Relaxed surfaces of LaPd2Ge2 (I4/mmm)

Miller indices refer to the conventional cell with roughly a = 4.4 Å, c = 10.1 Å. A slab's termination, or an adsorbate's site, needn't be the most stable one. Unless it was free, the lattice is the bulk crystal's, which may come from another functional.

A (001) slab (4 Ge, 2 La and 4 Pd atoms), relaxed in RPBE with the first 5 atoms held:
10
Lattice="4.4509 0 0 0 4.4509 0 0 0 24.6209" pbc="T T F"
Pd 2.225 0 10.385
Pd 0 2.225 10.385
Ge 0 0 11.671
La 2.225 2.225 12.95
Ge 0 0 14.228
La 0 0 8.182
Ge 2.225 2.225 8.94
Pd 2.225 0 15.518
Pd 0 2.225 15.518
Ge 2.225 2.225 16.668

A (001) slab (4 Ge, 2 La and 4 Pd atoms), relaxed in RPBE with the first 5 atoms held:
10
Lattice="4.4509 0 0 0 4.4509 0 0 0 24.6209" pbc="T T F"
La 0 0 6.932
Ge 2.225 2.225 7.69
Pd 2.225 0 9.135
Pd 0 2.225 9.135
Ge 0 0 10.421
La 2.225 2.225 11.575
Ge 0 0 12.991
Pd 2.225 0 14.234
Pd 0 2.225 14.234
Ge 2.225 2.225 15.381

A (001) slab (4 Ge, 2 La and 4 Pd atoms), relaxed in RPBE with the first 5 atoms held:
10
Lattice="4.4509 0 0 0 4.4509 0 0 0 24.6209" pbc="T T F"
Ge 2.225 2.225 6.703
Pd 2.225 0 7.853
Pd 0 2.225 7.853
Ge 0 0 9.143
La 2.225 2.225 10.421
Ge 0 0 11.639
Pd 2.225 0 12.997
Pd 0 2.225 12.997
Ge 2.225 2.225 14.425
La 0 0 15.176

A (001) slab with H added as an adsorbate (8 Ge, 1 H, 4 La and 8 Pd atoms), relaxed in RPBE with the first 10 atoms held:
21
Lattice="4.4509 4.4509 0 -4.4509 4.4509 0 0 0 24.6209" pbc="T T F"
Ge -2.225 2.225 6.703
Ge 2.225 2.225 6.703
Pd 0 2.225 7.853
Pd -2.225 4.451 7.853
Pd 2.225 4.451 7.853
Pd 0 6.676 7.853
Ge 0 0 9.143
Ge 0 4.451 9.143
La -2.225 2.225 10.421
La 2.225 2.225 10.421
Ge 0 4.458 11.658
Ge 0 8.894 11.658
Pd 0 2.225 12.949
Pd -2.225 4.451 13.005
Pd 2.225 4.451 13.005
Pd 0 6.676 13.013
Ge -2.106 2.225 14.396
Ge 2.106 2.225 14.396
La 0 4.672 15.312
La 0 8.681 15.312
H 0 6.676 16.606

A (001) slab with H added as an adsorbate (8 Ge, 1 H, 4 La and 8 Pd atoms), relaxed in RPBE with the first 10 atoms held:
21
Lattice="4.4509 4.4509 0 -4.4509 4.4509 0 0 0 24.6209" pbc="T T F"
La 0 0 6.932
La 0 4.451 6.932
Ge -2.225 2.225 7.69
Ge 2.225 2.225 7.69
Pd 0 2.225 9.135
Pd -2.225 4.451 9.135
Pd 2.225 4.451 9.135
Pd 0 6.676 9.135
Ge 0 0 10.421
Ge 0 4.451 10.421
La -2.225 2.225 11.585
La 2.225 2.225 11.618
Ge 0 0 12.985
Ge 0 4.451 12.985
Pd 0.013 2.225 14.25
Pd 2.225 4.438 14.25
Pd -2.225 4.463 14.25
Pd -0.013 6.676 14.25
Ge -2.225 2.225 15.347
Ge 2.225 2.225 15.447
H 2.225 2.225 17.021
